Relaxed structures: R-3m Sb2Te3(0001) on I-42d CuGaS2(110)

7 cells of Sb2Te3(0001) on 3 of CuGaS2(110), with [10-10] along [1-10]; the film is strained by +4.7% and +1.2% in the plane and −3.9% along its normal. The learned potential PET-MAD placed the film on the substrate, for up to three pairs of terminations. DFT then relaxed up to 6 Å on each side of the interface, with the rest of the substrate held and the rest of the film rigid, and the same atoms of each slab alone.

The interface (36 Cu, 36 Ga, 72 S, 42 Sb and 63 Te atoms), relaxed in r2SCAN+rVV10:
249
Lattice="4.3727 6.0972 0 -14.9392 6.0972 0 0 0 64" pbc="T T F"
S -3.189 2.336 6.648
S -11.691 8.434 6.648
S -5.254 8.434 6.648
S -7.486 5.406 6.972
S -1.048 5.406 6.972
S -9.55 11.504 6.972
Cu -7.807 3.237 7.501
Cu -1.369 3.237 7.501
Ga -12.011 6.47 7.493
Ga -5.573 6.471 7.493
Ga 0.864 6.471 7.493
Cu -9.871 9.334 7.501
Cu -4.084 2.87 8.669
Cu -12.586 8.968 8.669
Cu -6.149 8.968 8.669
S -10.68 5.25 8.847
S -4.242 5.25 8.847
S 2.195 5.25 8.847
Ga -8.563 6.092 8.845
Ga -2.126 6.092 8.845
Ga 4.312 6.092 8.845
S 0.088 2.283 8.88
S -8.414 8.38 8.88
S -1.976 8.38 8.88
S -3.174 2.287 10.714
Ga -7.451 3.061 10.724
Ga -1.013 3.061 10.724
S -7.455 5.346 10.731
S -1.018 5.346 10.731
Cu -11.732 6.092 10.709
Cu -5.294 6.093 10.709
Cu 1.143 6.093 10.709
S -11.676 8.384 10.714
S -5.239 8.384 10.714
Ga -9.515 9.158 10.724
S -9.52 11.443 10.731
Cu 0 0 12.6
S 0.029 2.285 12.602
Ga -4.251 3.049 12.6
Ga 2.186 3.049 12.6
S -10.657 5.336 12.598
S -4.219 5.337 12.598
S 2.218 5.337 12.598
Cu -8.502 6.097 12.6
Cu -2.065 6.097 12.6
S -8.472 8.382 12.602
S -2.035 8.382 12.602
Ga -6.316 9.146 12.6
S -3.187 2.288 14.477
Cu -7.47 3.049 14.476
Cu -1.032 3.049 14.476
S -7.44 5.334 14.474
S -1.003 5.334 14.474
Ga -11.721 6.097 14.476
Ga -5.283 6.097 14.476
Ga 1.154 6.097 14.476
S -11.689 8.385 14.477
S -5.252 8.385 14.477
Cu -9.534 9.146 14.476
S -9.505 11.431 14.474
S 0.031 2.288 16.35
S -8.47 8.385 16.35
S -2.033 8.385 16.35
Ga 0 0 16.352
Cu -4.251 3.049 16.352
Cu 2.186 3.049 16.352
S -10.659 5.334 16.353
S -4.221 5.334 16.353
S 2.216 5.334 16.353
Ga -8.502 6.097 16.352
Ga -2.065 6.097 16.352
Cu -6.316 9.146 16.352
S -3.189 2.285 18.226
Ga -7.47 3.049 18.227
Ga -1.032 3.049 18.227
S -7.438 5.337 18.229
S -1.001 5.337 18.229
Cu -11.721 6.097 18.227
Cu -5.283 6.097 18.227
Cu 1.154 6.097 18.227
S -11.691 8.382 18.226
S -5.254 8.382 18.226
Ga -9.534 9.146 18.227
S -9.503 11.434 18.229
Cu 0 0 20.103
S 0.029 2.285 20.105
Ga -4.251 3.049 20.103
Ga 2.186 3.049 20.103
S -10.657 5.336 20.101
S -4.219 5.337 20.101
S 2.218 5.337 20.101
Cu -8.502 6.097 20.103
Cu -2.065 6.097 20.103
S -8.472 8.382 20.105
S -2.035 8.382 20.105
Ga -6.316 9.146 20.103
S -3.187 2.288 21.98
Cu -7.47 3.049 21.979
Cu -1.032 3.049 21.979
S -7.44 5.334 21.977
S -1.003 5.334 21.977
Ga -11.721 6.097 21.979
Ga -5.283 6.097 21.979
Ga 1.154 6.097 21.979
S -11.689 8.385 21.98
S -5.252 8.385 21.98
Cu -9.534 9.146 21.979
S -9.505 11.431 21.977
S 0.048 2.291 23.835
S 2.24 5.319 23.843
Ga -2.065 6.11 23.837
S -8.487 8.384 23.848
S -2.049 8.393 23.84
Cu -4.267 3.044 23.857
S -10.653 5.329 23.86
S -4.218 5.333 23.858
Ga -14.919 6.098 23.857
Ga -8.497 6.102 23.86
Cu -12.723 9.121 23.9
Cu -6.334 9.142 23.859
S -3.159 2.256 25.698
Ga -1.009 3.069 25.715
S -7.419 5.316 25.731
S -0.939 5.354 25.681
S -5.307 8.328 25.73
Ga -3.185 9.122 25.706
S -9.453 11.426 25.716
Cu -11.632 6.038 25.815
Cu -5.214 6.023 25.829
Cu 1.248 6.054 25.761
S -11.677 8.339 25.784
Ga -9.518 9.132 25.763
Ga -4.498 3.403 27.091
Cu 4.001 6.219 27.109
Cu -2.303 6.273 27.172
Cu -8.803 6.155 27.309
Ga 2.074 3.192 27.494
S -0.025 2.298 27.599
S -8.496 8.36 27.624
S -2.064 8.46 27.573
Ga -6.331 9.161 27.627
S 2.078 5.38 27.735
S -10.773 5.292 27.753
S -4.229 5.448 27.795
Te -5.074 8.05 29.855
Te -0.806 5.102 30.242
Te -12.143 8.578 30.206
Te -8.459 5.979 30.267
Te -8.342 10.494 30.373
Te -1.199 0.805 30.465
Te -4.717 3.292 30.46
Sb -5.735 10.106 31.717
Sb 1.716 4.761 31.826
Sb -6.107 5.681 32.008
Sb -1.736 7.349 31.981
Sb -9.545 8.307 31.99
Sb -2.248 3.135 32.057
Sb -13.681 6.557 32.124
Te -7.437 3.664 33.8
Te 0.489 7.102 33.833
Te -7.135 7.971 33.848
Te -10.731 10.582 33.883
Te 0.205 2.796 34.014
Te -3.447 5.375 33.987
Te -11.121 6.27 33.996
Sb -1.313 0.681 35.845
Sb -4.957 3.295 35.845
Sb -0.949 5.037 35.845
Sb -8.601 5.908 35.845
Sb -4.593 7.65 35.845
Sb -12.245 8.521 35.845
Sb -8.236 10.263 35.845
Te -2.41 2.994 37.489
Te 1.599 4.736 37.489
Te -6.053 5.607 37.489
Te -13.705 6.478 37.489
Te -2.045 7.349 37.489
Te -9.697 8.22 37.489
Te -5.689 9.963 37.489
Te 0.175 2.75 40.358
Te -7.476 3.621 40.358
Te -3.468 5.363 40.358
Te -11.12 6.234 40.358
Te 0.54 7.105 40.358
Te -7.112 7.976 40.358
Te -10.756 10.589 40.358
Sb -1.292 0.709 42
Sb -4.936 3.322 42
Sb -0.927 5.064 42
Sb -8.579 5.935 42
Sb -4.571 7.677 42
Sb -12.223 8.548 42
Sb -8.215 10.29 42
Te -2.393 3.018 43.911
Te 1.616 4.76 43.911
Te -6.036 5.631 43.911
Te -13.688 6.502 43.911
Te -2.028 7.373 43.911
Te -9.68 8.244 43.911
Te -5.672 9.986 43.911
Sb 0.144 2.714 45.823
Sb -7.508 3.585 45.823
Sb -3.5 5.327 45.823
Sb -11.152 6.198 45.823
Sb 0.509 7.069 45.823
Sb -7.143 7.94 45.823
Sb -10.787 10.553 45.823
Te -1.317 0.671 47.467
Te -4.96 3.285 47.467
Te -0.952 5.027 47.467
Te -8.604 5.898 47.467
Te -4.596 7.64 47.467
Te -12.248 8.511 47.467
Te -8.239 10.253 47.467
Te -2.375 3.04 50.337
Te 1.633 4.782 50.337
Te -6.019 5.653 50.337
Te -13.671 6.524 50.337
Te -2.011 7.395 50.337
Te -9.663 8.266 50.337
Te -5.654 10.008 50.337
Sb 0.166 2.741 51.978
Sb -7.486 3.612 51.978
Sb -3.478 5.355 51.978
Sb -11.13 6.225 51.978
Sb 0.53 7.097 51.978
Sb -7.122 7.968 51.978
Sb -10.765 10.581 51.978
Te -1.319 0.667 53.891
Te -4.963 3.28 53.891
Te -0.955 5.022 53.891
Te -8.607 5.893 53.891
Te -4.598 7.635 53.891
Te -12.25 8.506 53.891
Te -8.242 10.248 53.891
Sb -2.438 2.961 55.821
Sb 1.571 4.703 55.821
Sb -6.081 5.574 55.821
Sb -13.733 6.445 55.821
Sb -2.073 7.316 55.821
Sb -9.725 8.187 55.821
Sb -5.717 9.929 55.821
Te 0.104 2.65 57.459
Te -7.548 3.521 57.459
Te -3.54 5.263 57.459
Te -11.192 6.134 57.459
Te 0.468 7.005 57.459
Te -7.184 7.876 57.459
Te -10.827 10.489 57.459

The strained slab of R-3m Sb2Te3(0001) alone (42 Sb and 63 Te atoms), relaxed in r2SCAN+rVV10:
105
Lattice="4.3727 6.0972 0 -14.9392 6.0972 0 0 0 40.32" pbc="T T F"
Te -1.186 0.764 6.616
Te -4.832 3.377 6.621
Te -0.823 5.119 6.616
Te -8.473 5.989 6.614
Te -4.466 7.734 6.615
Te -12.118 8.604 6.618
Te -8.109 10.342 6.616
Sb -2.296 3.07 8.253
Sb 1.712 4.814 8.251
Sb -5.94 5.683 8.252
Sb -13.592 6.551 8.25
Sb -1.931 7.423 8.255
Sb -9.584 8.293 8.251
Sb -5.574 10.04 8.252
Te 0.237 2.744 10.178
Te -7.416 3.616 10.179
Te -3.409 5.358 10.18
Te -11.06 6.229 10.18
Te 0.601 7.099 10.178
Te -7.052 7.971 10.176
Te -10.695 10.583 10.178
Sb -1.258 0.666 12.092
Sb -4.901 3.279 12.092
Sb -0.893 5.021 12.092
Sb -8.545 5.892 12.092
Sb -4.537 7.634 12.092
Sb -12.189 8.505 12.092
Sb -8.181 10.247 12.092
Te -2.354 2.979 13.735
Te 1.654 4.721 13.735
Te -5.998 5.592 13.735
Te -13.65 6.463 13.735
Te -1.99 7.334 13.735
Te -9.641 8.205 13.735
Te -5.633 9.947 13.735
Te 0.231 2.734 16.605
Te -7.421 3.605 16.605
Te -3.413 5.347 16.605
Te -11.065 6.218 16.605
Te 0.595 7.089 16.605
Te -7.056 7.96 16.605
Te -10.7 10.574 16.605
Sb -1.236 0.693 18.247
Sb -4.88 3.307 18.247
Sb -0.872 5.049 18.247
Sb -8.524 5.92 18.247
Sb -4.516 7.662 18.247
Sb -12.167 8.533 18.247
Sb -8.159 10.275 18.247
Te -2.337 3.002 20.158
Te 1.671 4.744 20.158
Te -5.981 5.615 20.158
Te -13.633 6.486 20.158
Te -1.972 7.358 20.158
Te -9.624 8.229 20.158
Te -5.616 9.971 20.158
Sb 0.2 2.699 22.07
Sb -7.452 3.57 22.07
Sb -3.444 5.312 22.07
Sb -11.096 6.183 22.07
Sb 0.564 7.054 22.07
Sb -7.088 7.925 22.07
Sb -10.731 10.538 22.07
Te -1.261 0.656 23.713
Te -4.905 3.269 23.713
Te -0.896 5.011 23.713
Te -8.548 5.882 23.713
Te -4.54 7.624 23.713
Te -12.192 8.495 23.713
Te -8.184 10.237 23.713
Te -2.32 3.025 26.583
Te 1.689 4.767 26.583
Te -5.963 5.638 26.583
Te -13.615 6.509 26.583
Te -1.955 7.38 26.583
Te -9.607 8.251 26.583
Te -5.599 9.993 26.583
Sb 0.221 2.726 28.225
Sb -7.431 3.597 28.225
Sb -3.422 5.339 28.225
Sb -11.074 6.21 28.225
Sb 0.586 7.081 28.225
Sb -7.066 7.952 28.225
Sb -10.71 10.565 28.225
Te -1.264 0.651 30.138
Te -4.907 3.265 30.138
Te -0.899 5.007 30.138
Te -8.551 5.878 30.138
Te -4.543 7.62 30.138
Te -12.195 8.491 30.138
Te -8.186 10.233 30.138
Sb -2.382 2.946 32.067
Sb 1.626 4.688 32.067
Sb -6.026 5.559 32.067
Sb -13.677 6.43 32.067
Sb -2.018 7.301 32.067
Sb -9.669 8.172 32.067
Sb -5.661 9.914 32.067
Te 0.159 2.635 33.706
Te -7.493 3.506 33.706
Te -3.484 5.248 33.706
Te -11.136 6.119 33.706
Te 0.524 6.99 33.706
Te -7.128 7.861 33.706
Te -10.772 10.474 33.706
